Relaxed structures from a DFT study of an O vacancy holding one H in amorphous In-Ga oxide (In:Ga = 1:5)

They can include metastable forms and reference structures, such as a clean host or a free molecule. Learned potentials proposed many of the starting structures, and made any amorphous part.

A periodic cell (Ga60HIn12O107, charge -1), relaxed in HSE06:
180
Lattice="12.9808 0 0 0 12.9808 0 0 0 12.9808" pbc="T T T"
O 12.725 11.799 0.069
O 6.337 9.832 0.169
O 10.704 8.425 0.397
Ga 0.651 7.423 0.557
O 8.393 0.774 0.675
O 4.527 2.088 0.745
O 2.474 7.384 0.785
O 0.314 1.641 0.87
O 2.076 3.582 0.862
O 12.342 4.209 0.925
O 9.111 10.909 0.9
O 7.657 3.854 1.142
Ga 5.955 6.263 1.102
Ga 12.582 0.058 1.409
Ga 3.885 3.707 1.421
O 5.161 7.883 1.542
Ga 7.667 2.092 1.727
In 10.802 2.843 1.671
In 10.653 6.678 1.682
Ga 10.08 9.571 1.743
O 1.452 10.397 1.733
Ga 5.044 0.401 1.763
O 10.863 0.663 1.762
Ga 9.379 12.531 1.758
Ga 5.781 9.763 1.93
O 12.747 6.877 2.025
O 4.811 5.214 2.144
O 7.487 6.276 2.121
Ga 0.676 3.463 2.216
Ga 3.441 8.062 2.213
O 5.895 11.729 2.282
O 10.107 4.841 2.449
O 3.969 9.853 2.421
O 3.403 12.945 2.633
O 6.317 1.428 2.74
O 9.645 8.124 2.797
O 10.998 10.77 2.77
Ga 2.777 11.193 2.806
Ga 8.142 4.679 2.929
O 8.951 2.6 3.036
O 0.257 12.573 3.025
O 3.628 3.171 3.256
O 11.95 3.019 3.368
O 1.149 4.906 3.431
O 6.992 9.611 3.374
O 8.606 12.209 3.439
O 1.312 2.159 3.525
In 12.946 10.475 3.491
Ga 0.802 6.849 3.73
O 2.567 7.503 3.713
In 7.849 7.646 3.727
Ga 6.935 11.491 3.755
Ga 2.946 1.379 3.862
O 6.589 3.992 3.912
Ga 5.245 5.274 3.953
O 12.699 8.42 4.088
In 12.568 1.124 4.29
O 1.915 10.533 4.288
In 11.003 4.631 4.391
O 8.736 5.728 4.394
Ga 6.191 2.283 4.512
Ga 2.47 4.074 4.456
O 5.95 6.899 4.495
Ga 9.287 1.931 4.75
O 10.578 0.695 4.836
In 10.113 11.547 4.776
O 4.612 1.388 4.862
O 3.791 5.274 5.117
O 2.587 0.034 5.304
O 9.969 9.384 5.32
O 12.118 11.364 5.26
Ga 11.399 8.227 5.359
O 6.174 12.09 5.35
O 7.655 1.559 5.455
O 1.011 6.379 5.636
O 11.168 6.378 5.586
O 9.668 3.569 5.66
Ga 4.411 12.663 5.762
O 2.436 2.909 5.922
In 3.024 7.115 5.88
O 8.067 7.693 6.052
Ga 2.229 10.402 6.059
O 12.179 3.895 6.152
O 0.129 1.217 6.263
Ga 6.261 7.245 6.291
O 3.96 10.882 6.345
In 8.887 5.738 6.431
O 5.862 3.037 6.491
O 8.795 11.369 6.519
Ga 8.585 9.426 6.592
Ga 4.062 2.546 6.723
O 1.953 8.725 6.702
Ga 1.557 0.223 6.827
Ga 12.871 5.479 6.771
O 4.719 7.996 6.844
O 12.232 8.943 6.903
O 6.742 9.77 6.883
Ga 12.338 10.843 6.979
Ga 7.007 11.7 7.02
O 6.84 5.707 7.176
O 1.14 11.43 7.197
O 4.271 0.764 7.337
Ga 7.476 1.987 7.294
Ga 0.586 2.711 7.275
Ga 10.617 3.397 7.332
Ga 4.927 9.774 7.549
O 9.362 2.033 7.743
Ga 0.573 8.029 7.775
O 1.1 4.375 7.858
Ga 5.861 4.407 8.028
O 10.08 5.094 8.042
O 7.107 0.34 8.072
O 4.051 3.896 8.106
O 12.444 6.549 8.208
O 2.579 6.663 8.185
H 11.428 0.18 8.293
O 1.705 1.416 8.294
O 12.004 2.754 8.432
O 9.187 9.236 8.369
O 5.626 11.346 8.399
In 10.463 10.925 8.608
O 7.067 3.162 8.709
Ga 2.6 4.889 8.701
Ga 10.206 0.881 8.918
Ga 4.673 12.841 8.854
O 3.63 9.487 8.98
Ga 11.035 6.064 9.43
Ga 2.839 7.921 9.475
O 1 8.567 9.522
O 3.008 12.324 9.49
O 9.197 12.327 9.519
Ga 8.283 8.467 9.711
O 5.717 5.28 9.798
Ga 7.34 12.941 9.934
Ga 1.78 0.635 9.994
O 6.567 7.97 10.007
Ga 11.97 2.89 10.243
O 8.945 6.739 10.173
Ga 3.125 10.691 10.323
O 5.468 0.458 10.361
O 0.069 0.499 10.533
O 10.494 1.869 10.463
Ga 7.066 2.972 10.509
O 2.814 4.889 10.519
O 11.386 7.565 10.595
O 11.614 10.547 10.579
O 11.541 4.732 10.662
Ga 7.147 6.146 10.651
Ga 12.636 8.95 10.75
O 7.931 1.434 10.95
Ga 4.542 4.518 11.017
O 3.525 7.542 11.137
O 5.349 2.901 11.193
O 7.851 4.449 11.243
O 7.298 11.578 11.179
O 8.975 9.109 11.293
O 1.635 10.859 11.308
O 0.429 3.159 11.373
O 4.549 10.338 11.39
Ga 12.106 12.2 11.356
O 2.7 1.414 11.491
Ga 9.964 7.606 11.83
In 5.419 8.447 11.751
In 9.177 11.043 11.818
Ga 4.583 1.344 11.924
Ga 9.476 1.338 12.004
O 10.4 12.688 12.006
Ga 12.696 4.691 12.175
O 0.852 6.128 12.197
Ga 2.746 6.18 12.186
Ga 5.827 11.353 12.233
O 6.418 6.669 12.33
O 0.278 8.883 12.5
Ga 1.495 2.276 12.625
O 4.137 5.072 12.737
O 9.92 2.963 12.804
Ga 8.824 4.456 12.774
O 9.771 6.019 12.835
O 5.035 12.804 12.947
Ga 1.068 10.503 12.969

A periodic cell (Ga60HIn12O107, charge +1), relaxed in r2SCAN:
180
Lattice="12.9808 0 0 0 12.9808 0 0 0 12.9808" pbc="T T T"
O 5.03 12.804 0.035
Ga 0.99 10.461 0.101
O 12.83 11.953 0.06
O 10.261 8.378 0.427
Ga 0.708 7.326 0.627
O 8.314 0.743 0.653
O 4.57 2.155 0.77
O 2.526 7.327 0.765
O 2.077 3.65 0.864
O 12.291 4.287 0.857
O 0.273 1.737 0.958
O 7.68 3.832 1.046
Ga 5.968 6.281 1.041
O 5.193 8.008 1.228
O 9.046 10.844 1.268
Ga 3.906 3.781 1.427
Ga 12.619 0.1 1.497
In 10.673 6.539 1.522
In 10.812 2.813 1.567
O 10.847 0.637 1.678
Ga 7.606 2.092 1.71
Ga 5.094 0.401 1.807
Ga 5.882 9.909 1.775
O 1.465 10.466 1.819
Ga 9.317 12.6 1.819
Ga 10.162 9.512 1.902
O 7.544 6.329 2.025
O 4.775 5.36 2.142
O 12.691 6.886 2.061
Ga 0.655 3.496 2.218
Ga 3.51 8.088 2.159
O 10.039 4.761 2.327
O 5.999 11.765 2.303
O 4.066 9.883 2.362
O 3.446 12.953 2.657
O 6.302 1.464 2.804
Ga 8.116 4.677 2.827
O 11.097 10.696 2.905
Ga 2.857 11.182 2.854
O 8.946 2.537 2.991
O 9.936 7.983 3.04
O 0.243 12.621 3.12
O 7.105 9.604 3.242
O 11.936 3.022 3.318
O 3.663 3.223 3.275
O 1.176 4.939 3.341
O 8.637 12.328 3.548
O 1.342 2.233 3.58
Ga 0.833 6.859 3.704
O 2.573 7.589 3.653
In 7.836 7.61 3.672
In 0.049 10.526 3.685
Ga 2.983 1.417 3.828
O 6.566 4.063 3.797
Ga 7.008 11.469 3.789
Ga 5.206 5.346 3.986
O 12.768 8.452 4.167
In 10.897 4.573 4.333
O 8.772 5.635 4.337
In 12.609 1.193 4.384
O 2.004 10.578 4.38
Ga 2.441 4.132 4.464
O 5.956 6.977 4.473
Ga 6.125 2.426 4.569
Ga 11.054 8.064 4.642
Ga 9.226 1.886 4.705
In 10.184 11.573 4.833
O 10.596 0.745 4.911
O 4.602 1.418 4.917
O 3.734 5.355 5.095
O 2.574 0.121 5.286
O 6.103 11.989 5.35
O 11.208 6.359 5.379
O 10.17 9.438 5.419
O 7.596 1.628 5.522
O 1.052 6.279 5.535
O 12.169 11.524 5.464
O 9.618 3.512 5.706
Ga 4.379 12.673 5.762
In 2.888 7.177 5.943
O 8.167 7.692 5.851
O 2.343 3.046 6.044
O 12.165 3.965 6.184
Ga 2.083 10.529 6.205
O 5.646 3.346 6.283
Ga 6.26 7.518 6.266
O 0.188 1.299 6.359
In 8.774 5.678 6.403
O 3.85 10.95 6.443
O 8.637 11.254 6.354
Ga 8.659 9.369 6.519
Ga 4.021 2.596 6.745
Ga 12.752 5.687 6.678
O 4.569 8.102 6.696
O 1.55 8.84 6.723
Ga 1.758 0.464 6.896
O 6.685 9.484 6.912
Ga 6.934 11.565 6.985
Ga 0.597 2.906 7.244
O 6.794 5.904 7.199
Ga 10.648 3.367 7.316
Ga 12.293 11.768 7.278
O 4.232 0.763 7.4
Ga 7.76 1.834 7.353
O 1.206 11.733 7.358
Ga 4.805 9.754 7.555
O 9.586 1.816 7.783
Ga 5.827 4.453 7.888
Ga 0.173 8.538 7.908
O 0.904 4.569 7.998
O 10.09 5.083 8.005
O 12.183 6.912 7.962
O 12.003 9.984 7.972
O 7.139 0.238 8.066
O 2.833 6.581 8.114
O 4.033 3.812 8.224
O 9.132 8.977 8.274
O 1.754 1.603 8.42
O 11.983 2.577 8.428
O 5.639 11.264 8.368
O 7.09 3.122 8.506
Ga 10.736 0.542 8.586
Ga 2.564 4.863 8.683
O 3.51 9.461 8.945
Ga 4.719 12.776 8.898
O 9.523 12.149 9.204
Ga 11.062 6.135 9.337
In 10.399 10.248 9.293
Ga 2.832 7.82 9.423
H 12.863 12.845 9.494
O 0.997 8.332 9.583
Ga 8.069 8.418 9.62
O 3.007 12.27 9.56
O 5.732 5.19 9.738
Ga 7.846 12.783 9.729
Ga 1.951 0.727 10.018
O 6.399 7.972 10.013
Ga 11.853 2.856 10.233
O 8.844 6.764 10.194
Ga 7.07 2.886 10.339
Ga 3.003 10.594 10.331
O 0.237 12.968 10.396
O 10.869 1.308 10.477
O 11.536 4.716 10.535
O 2.778 4.832 10.53
O 5.333 0.216 10.557
Ga 7.093 6.075 10.634
O 11.409 7.596 10.571
O 8.053 1.366 10.73
O 11.785 10.448 10.795
Ga 4.53 4.415 10.932
Ga 12.89 8.924 10.945
O 7.311 11.491 10.886
O 9.132 9.244 10.972
O 5.358 2.785 11.056
O 7.864 4.345 11.117
O 3.527 7.497 11.108
O 0.344 3.067 11.366
O 1.533 10.329 11.351
O 4.437 10.327 11.429
Ga 11.826 12.15 11.512
O 2.658 1.414 11.593
Ga 9.907 7.568 11.704
In 5.351 8.454 11.846
Ga 5.677 11.621 11.781
Ga 9.474 1.155 11.944
Ga 4.576 1.357 12.008
Ga 12.673 4.701 12.088
Ga 2.775 6.116 12.136
O 10.067 12.357 12.064
O 0.852 6.129 12.165
O 6.508 6.671 12.3
In 8.556 10.701 12.31
O 9.97 2.835 12.618
Ga 8.856 4.347 12.637
Ga 1.465 2.345 12.68
O 4.213 5.02 12.682
O 9.857 5.898 12.661
O 0.044 8.841 12.808
O 6.515 10.067 12.961

A periodic cell (Ga60HIn12O107, charge +1), relaxed in HSE06:
180
Lattice="12.9808 0 0 0 12.9808 0 0 0 12.9808" pbc="T T T"
O 5.037 12.809 0.038
Ga 0.991 10.449 0.1
O 12.812 11.923 0.072
O 10.277 8.36 0.429
Ga 0.709 7.314 0.624
O 8.322 0.749 0.664
O 4.562 2.149 0.763
O 2.524 7.338 0.759
O 2.069 3.621 0.871
O 12.3 4.246 0.862
O 0.283 1.7 0.952
O 7.705 3.834 1.071
Ga 5.982 6.31 1.076
O 9.077 10.848 1.24
O 5.188 8.021 1.251
Ga 3.9 3.776 1.412
Ga 12.609 0.086 1.498
In 10.666 6.541 1.533
In 10.81 2.81 1.581
O 10.844 0.636 1.677
Ga 7.622 2.095 1.724
Ga 5.093 0.407 1.808
Ga 5.873 9.914 1.779
O 1.461 10.486 1.814
Ga 9.316 12.599 1.819
Ga 10.165 9.507 1.892
O 7.555 6.34 2.048
O 12.689 6.867 2.049
O 4.796 5.345 2.128
Ga 0.662 3.485 2.225
Ga 3.496 8.109 2.151
O 10.051 4.769 2.347
O 5.991 11.766 2.311
O 4.053 9.897 2.352
O 3.45 12.961 2.665
O 6.303 1.474 2.799
Ga 8.126 4.682 2.842
Ga 2.849 11.195 2.848
O 11.092 10.673 2.915
O 8.957 2.538 3.006
O 9.927 7.986 3.036
O 0.207 12.618 3.129
O 7.097 9.601 3.24
O 11.931 3.021 3.325
O 3.652 3.225 3.266
O 1.174 4.933 3.348
O 8.638 12.294 3.54
O 1.335 2.216 3.571
O 2.57 7.595 3.64
Ga 0.834 6.863 3.695
In 7.841 7.616 3.69
In 0.041 10.533 3.69
Ga 2.983 1.426 3.832
O 6.573 4.064 3.804
Ga 7 11.462 3.791
Ga 5.215 5.347 3.976
O 12.765 8.46 4.134
In 10.9 4.575 4.338
In 12.594 1.201 4.371
O 8.778 5.638 4.356
O 1.993 10.605 4.375
Ga 2.455 4.143 4.456
O 5.973 6.968 4.478
Ga 6.134 2.428 4.576
Ga 11.058 8.071 4.627
Ga 9.238 1.893 4.72
In 10.173 11.557 4.832
O 10.59 0.731 4.897
O 4.608 1.427 4.916
O 3.74 5.371 5.074
O 2.59 0.137 5.302
O 11.252 6.363 5.337
O 10.157 9.419 5.422
O 6.104 11.99 5.352
O 7.607 1.644 5.532
O 1.07 6.302 5.521
O 12.141 11.495 5.472
O 9.632 3.519 5.709
Ga 4.387 12.689 5.777
In 2.894 7.186 5.931
O 8.163 7.685 5.867
O 2.356 3.049 6.028
O 12.168 3.981 6.178
Ga 2.087 10.538 6.195
O 0.182 1.32 6.335
O 5.65 3.347 6.286
Ga 6.256 7.516 6.268
In 8.755 5.672 6.412
O 3.848 10.959 6.442
O 8.635 11.237 6.353
Ga 8.656 9.358 6.536
Ga 12.768 5.697 6.644
Ga 4.027 2.595 6.739
O 4.566 8.111 6.676
O 1.553 8.854 6.716
Ga 1.726 0.465 6.881
O 6.677 9.479 6.91
Ga 6.937 11.565 6.981
Ga 0.601 2.918 7.225
O 6.789 5.897 7.199
Ga 10.66 3.386 7.316
O 1.191 11.735 7.336
Ga 12.283 11.75 7.278
O 4.268 0.775 7.407
Ga 7.771 1.831 7.364
Ga 4.804 9.76 7.545
O 9.599 1.828 7.773
Ga 5.833 4.444 7.892
O 12.22 6.911 7.945
Ga 0.187 8.549 7.904
O 0.926 4.579 7.963
O 10.105 5.109 7.996
O 11.996 9.976 7.983
O 7.167 0.23 8.069
O 2.842 6.598 8.104
O 4.038 3.821 8.209
O 9.103 8.992 8.303
O 1.746 1.585 8.409
O 12 2.61 8.416
O 5.64 11.272 8.354
O 7.094 3.116 8.515
Ga 10.722 0.547 8.593
Ga 2.576 4.878 8.659
Ga 4.71 12.768 8.899
O 3.521 9.462 8.95
O 9.525 12.146 9.211
Ga 11.139 6.124 9.32
In 10.391 10.249 9.293
Ga 2.839 7.823 9.42
H 12.838 12.85 9.504
O 1.001 8.337 9.579
O 2.997 12.263 9.555
Ga 8.061 8.421 9.661
Ga 7.852 12.784 9.737
O 5.734 5.178 9.75
Ga 1.938 0.714 10.01
O 6.388 7.988 10.046
Ga 11.871 2.863 10.218
Ga 7.062 2.889 10.349
O 8.797 6.776 10.254
Ga 3.004 10.592 10.333
O 10.845 1.351 10.445
O 0.214 12.971 10.401
O 11.569 4.718 10.532
O 2.779 4.851 10.499
O 5.312 0.202 10.56
O 11.403 7.582 10.556
O 8.046 1.367 10.736
Ga 7.067 6.076 10.668
O 11.786 10.432 10.783
Ga 4.512 4.401 10.924
Ga 12.891 8.919 10.937
O 7.307 11.505 10.9
O 5.343 2.773 11.044
O 9.142 9.254 10.989
O 3.519 7.503 11.11
O 7.841 4.341 11.15
O 0.344 3.05 11.372
O 1.534 10.338 11.352
O 4.432 10.329 11.437
Ga 11.83 12.115 11.521
O 2.648 1.4 11.584
Ga 9.912 7.551 11.705
Ga 5.669 11.623 11.786
Ga 9.484 1.167 11.934
In 5.336 8.459 11.854
Ga 4.565 1.35 12.007
O 10.075 12.372 12.041
Ga 12.686 4.676 12.102
Ga 2.771 6.116 12.124
O 0.856 6.106 12.179
O 6.451 6.666 12.319
In 8.546 10.708 12.306
O 9.968 2.831 12.638
Ga 8.86 4.343 12.649
Ga 1.462 2.321 12.685
O 4.161 4.982 12.67
O 9.867 5.887 12.677
O 0.061 8.826 12.793
O 6.508 10.068 12.964

A periodic cell (Ga60HIn12O107, charge +1), relaxed in r2SCAN:
180
Lattice="12.9808 0 0 0 12.9808 0 0 0 12.9808" pbc="T T T"
O 5.021 12.799 0.037
Ga 1.005 10.411 0.116
O 12.791 11.835 0.107
O 10.284 8.372 0.427
Ga 0.729 7.302 0.642
O 8.346 0.74 0.664
O 4.558 2.143 0.77
O 12.292 4.307 0.85
O 2.547 7.322 0.781
O 0.243 1.724 0.939
O 2.071 3.624 0.859
Ga 5.981 6.293 1.049
O 7.703 3.836 1.071
O 5.212 8.019 1.236
O 9.089 10.864 1.243
Ga 3.902 3.775 1.405
Ga 12.623 0.066 1.45
In 10.684 6.541 1.521
In 10.822 2.81 1.56
Ga 7.641 2.089 1.72
Ga 5.115 0.408 1.797
O 10.881 0.634 1.763
Ga 5.912 9.934 1.771
O 1.511 10.39 1.826
Ga 9.34 12.61 1.831
Ga 10.178 9.517 1.89
O 7.559 6.342 2.025
O 4.791 5.338 2.124
O 12.704 6.893 2.08
Ga 0.659 3.525 2.191
Ga 3.528 8.114 2.161
O 6.041 11.785 2.303
O 10.054 4.772 2.355
O 4.104 9.899 2.379
O 3.477 12.951 2.673
O 6.318 1.472 2.806
Ga 8.13 4.697 2.841
Ga 2.87 11.182 2.848
O 11.106 10.68 2.93
O 8.986 2.525 2.997
O 9.945 7.992 3.039
O 0.308 12.588 3.063
O 7.126 9.621 3.247
O 11.964 3.041 3.294
O 3.662 3.238 3.283
O 1.176 4.951 3.339
O 1.353 2.239 3.569
O 8.674 12.337 3.562
Ga 0.852 6.879 3.711
O 2.6 7.596 3.661
In 7.834 7.63 3.675
In 0.066 10.514 3.679
Ga 2.996 1.423 3.815
O 6.592 4.05 3.811
Ga 7.037 11.491 3.801
Ga 5.197 5.294 3.961
In 12.618 1.177 4.239
O 12.778 8.453 4.193
In 10.948 4.59 4.324
O 8.763 5.689 4.347
O 5.942 6.93 4.435
O 2.017 10.579 4.373
Ga 2.429 4.145 4.463
Ga 6.167 2.404 4.575
Ga 11.053 8.077 4.642
Ga 9.283 1.897 4.714
O 10.672 0.766 4.94
O 4.607 1.434 4.934
In 10.209 11.566 4.856
O 3.746 5.336 5.11
O 2.552 0.148 5.277
O 6.121 12.038 5.345
O 11.21 6.369 5.391
O 10.144 9.418 5.439
O 7.648 1.641 5.52
O 1.09 6.291 5.533
O 12.199 11.508 5.473
O 9.672 3.544 5.682
Ga 4.377 12.66 5.72
In 2.931 7.202 5.931
O 8.077 7.733 5.887
O 2.314 3.044 6.055
O 12.234 3.978 6.178
Ga 6.231 7.371 6.231
Ga 2.093 10.529 6.191
O 0.222 1.319 6.293
O 5.677 3.306 6.301
O 8.664 11.3 6.336
In 8.826 5.716 6.403
O 3.863 10.946 6.4
Ga 8.626 9.411 6.546
Ga 4.025 2.611 6.714
Ga 12.78 5.712 6.669
O 4.646 8.147 6.66
O 1.581 8.841 6.722
H 12.429 0.984 6.789
Ga 1.929 0.442 6.992
O 6.733 9.666 7.025
Ga 6.944 11.617 7.001
O 6.819 5.841 7.189
Ga 0.695 2.981 7.3
Ga 10.692 3.388 7.304
O 1.228 11.744 7.338
Ga 12.311 11.706 7.316
O 4.067 0.752 7.392
Ga 7.824 1.848 7.354
Ga 4.853 9.802 7.56
O 9.655 1.814 7.705
Ga 5.857 4.409 7.909
Ga 0.214 8.529 7.916
O 0.954 4.656 8.015
O 10.123 5.098 7.996
O 12.205 6.926 7.953
O 12.027 9.958 7.989
O 7.181 0.263 8.055
O 2.937 6.622 8.099
O 4.043 3.811 8.201
O 9.154 8.963 8.28
O 1.695 1.62 8.429
O 12.065 2.606 8.376
O 5.557 11.378 8.367
O 7.128 3.107 8.529
Ga 10.758 0.531 8.635
Ga 2.625 4.919 8.681
O 3.529 9.49 8.931
Ga 4.584 12.809 8.936
O 9.535 12.141 9.216
Ga 11.11 6.133 9.334
In 10.411 10.233 9.314
Ga 2.88 7.844 9.426
O 1.032 8.309 9.588
Ga 8.067 8.433 9.625
O 2.881 12.289 9.574
O 5.739 5.182 9.737
Ga 7.846 12.785 9.719
O 6.394 7.984 10.011
Ga 1.704 0.669 10.062
Ga 11.905 2.833 10.202
O 8.827 6.776 10.213
O 10.651 1.519 10.336
Ga 2.993 10.607 10.331
Ga 7.062 2.87 10.366
O 0.007 0.276 10.496
O 11.568 4.718 10.505
O 2.803 4.87 10.518
O 5.269 0.215 10.564
Ga 7.093 6.075 10.641
O 11.412 7.59 10.565
O 7.976 1.326 10.787
O 11.803 10.411 10.802
Ga 4.538 4.41 10.942
Ga 12.907 8.901 10.945
O 7.302 11.487 10.865
O 9.133 9.257 10.983
O 5.339 2.775 11.057
O 7.849 4.338 11.138
O 3.548 7.52 11.12
O 0.353 3.098 11.363
O 1.524 10.331 11.351
O 4.43 10.338 11.427
Ga 11.939 12.139 11.466
O 2.624 1.4 11.572
Ga 9.908 7.57 11.703
Ga 5.675 11.629 11.777
Ga 9.5 1.183 11.888
In 5.372 8.475 11.853
Ga 4.518 1.343 11.998
O 10.153 12.412 12.016
Ga 12.672 4.713 12.072
Ga 2.791 6.13 12.131
O 0.872 6.123 12.173
O 6.495 6.669 12.301
In 8.601 10.774 12.282
O 9.97 2.838 12.636
Ga 8.86 4.349 12.644
Ga 1.445 2.318 12.662
O 4.201 5.006 12.686
O 9.868 5.895 12.662
O 0.066 8.799 12.805
O 6.534 10.089 12.956

A periodic cell (Ga60HIn12O107, charge +1), relaxed in HSE06:
180
Lattice="12.9808 0 0 0 12.9808 0 0 0 12.9808" pbc="T T T"
O 5.03 12.805 0.039
Ga 0.991 10.415 0.107
O 12.769 11.827 0.102
O 10.29 8.357 0.431
Ga 0.726 7.301 0.633
O 8.344 0.748 0.678
O 4.555 2.139 0.766
O 2.541 7.338 0.771
O 0.254 1.694 0.944
O 2.063 3.596 0.87
O 12.298 4.269 0.855
O 7.731 3.84 1.096
Ga 5.992 6.32 1.082
O 9.105 10.865 1.224
O 5.206 8.03 1.261
Ga 12.607 0.055 1.449
Ga 3.895 3.769 1.39
In 10.677 6.545 1.535
In 10.817 2.808 1.574
Ga 7.653 2.095 1.738
Ga 5.116 0.412 1.798
O 10.871 0.635 1.751
Ga 5.9 9.937 1.775
O 1.496 10.421 1.813
Ga 9.333 12.609 1.83
Ga 10.174 9.512 1.884
O 7.568 6.352 2.045
O 4.809 5.319 2.107
O 12.702 6.878 2.064
Ga 0.662 3.512 2.199
Ga 3.511 8.133 2.152
O 6.03 11.783 2.311
O 10.067 4.783 2.381
O 4.085 9.914 2.362
O 3.477 12.96 2.673
O 6.319 1.477 2.805
Ga 2.857 11.196 2.835
Ga 8.138 4.706 2.858
O 11.097 10.659 2.937
O 8.998 2.525 3.013
O 9.932 7.993 3.035
O 0.266 12.587 3.071
O 7.112 9.616 3.248
O 11.96 3.034 3.3
O 3.652 3.243 3.277
O 1.165 4.944 3.348
O 1.349 2.228 3.57
O 2.595 7.601 3.649
O 8.674 12.307 3.555
Ga 0.85 6.883 3.701
In 7.833 7.636 3.693
In 0.053 10.518 3.679
Ga 2.998 1.43 3.816
O 6.596 4.044 3.815
Ga 7.03 11.484 3.801
Ga 5.196 5.281 3.944
In 12.61 1.183 4.234
O 12.768 8.456 4.162
In 10.96 4.586 4.332
O 8.76 5.698 4.368
O 5.95 6.907 4.431
O 2.002 10.601 4.359
Ga 2.434 4.151 4.456
Ga 6.177 2.4 4.584
Ga 11.051 8.078 4.63
Ga 9.298 1.903 4.728
O 10.671 0.755 4.93
O 4.611 1.441 4.933
In 10.198 11.549 4.856
O 3.747 5.346 5.091
O 2.567 0.157 5.282
O 6.126 12.046 5.345
O 11.244 6.367 5.36
O 10.122 9.393 5.44
O 7.664 1.655 5.532
O 1.104 6.312 5.521
O 12.173 11.477 5.476
O 9.69 3.55 5.685
Ga 4.384 12.669 5.728
In 2.937 7.212 5.918
O 8.054 7.728 5.907
O 2.321 3.046 6.046
O 12.242 3.985 6.178
Ga 6.219 7.331 6.225
Ga 2.099 10.538 6.173
O 0.219 1.322 6.284
O 5.682 3.295 6.308
O 8.669 11.29 6.334
In 8.82 5.715 6.412
O 3.867 10.945 6.381
Ga 12.799 5.715 6.645
O 4.656 8.147 6.643
Ga 8.614 9.405 6.562
Ga 4.028 2.61 6.707
O 1.588 8.854 6.711
H 12.434 0.986 6.782
Ga 1.922 0.446 6.983
O 6.732 9.692 7.034
Ga 6.951 11.623 6.997
O 6.821 5.817 7.186
Ga 0.702 2.984 7.294
Ga 10.705 3.403 7.308
O 1.224 11.748 7.313
Ga 12.311 11.7 7.307
O 4.07 0.759 7.394
Ga 7.838 1.845 7.367
Ga 4.858 9.81 7.545
O 9.669 1.827 7.708
Ga 5.865 4.391 7.917
O 12.242 6.924 7.939
Ga 0.227 8.541 7.906
O 0.975 4.661 7.987
O 10.142 5.121 7.989
O 12.027 9.957 7.994
O 7.212 0.255 8.061
O 2.942 6.639 8.086
O 4.048 3.821 8.187
O 9.131 8.974 8.304
O 5.545 11.398 8.346
O 1.69 1.612 8.421
O 12.077 2.627 8.375
O 7.132 3.095 8.542
Ga 10.756 0.533 8.639
Ga 2.638 4.934 8.658
O 3.542 9.493 8.931
Ga 4.572 12.809 8.937
O 9.547 12.138 9.221
Ga 11.182 6.124 9.321
In 10.409 10.231 9.31
Ga 2.886 7.851 9.42
O 1.036 8.321 9.579
O 2.871 12.285 9.569
O 5.744 5.17 9.749
Ga 8.066 8.434 9.663
Ga 7.862 12.785 9.728
O 6.391 7.996 10.042
Ga 1.697 0.664 10.058
Ga 11.921 2.827 10.2
O 10.659 1.525 10.333
O 8.789 6.786 10.271
Ga 2.995 10.608 10.329
Ga 7.056 2.873 10.379
O 0.007 0.267 10.498
O 11.6 4.714 10.503
O 2.807 4.892 10.488
O 11.41 7.583 10.55
O 5.249 0.21 10.566
Ga 7.069 6.078 10.674
O 7.984 1.332 10.785
O 11.806 10.414 10.783
Ga 4.522 4.4 10.936
Ga 12.913 8.915 10.933
O 7.3 11.505 10.88
O 9.147 9.267 10.995
O 5.329 2.769 11.051
O 3.54 7.527 11.117
O 7.829 4.337 11.171
O 0.354 3.081 11.373
O 1.528 10.332 11.351
O 4.428 10.341 11.427
Ga 11.928 12.137 11.461
O 2.616 1.391 11.571
Ga 9.919 7.557 11.705
Ga 5.667 11.634 11.777
Ga 9.503 1.188 11.889
In 5.358 8.483 11.857
Ga 4.51 1.339 11.999
O 10.144 12.417 12.004
Ga 12.684 4.69 12.086
Ga 2.786 6.134 12.119
O 0.874 6.103 12.185
O 6.438 6.666 12.318
In 8.591 10.774 12.28
Ga 1.441 2.295 12.672
O 9.968 2.833 12.653
Ga 8.867 4.346 12.655
O 4.149 4.975 12.673
O 9.882 5.885 12.679
O 0.073 8.794 12.787
O 6.523 10.086 12.958
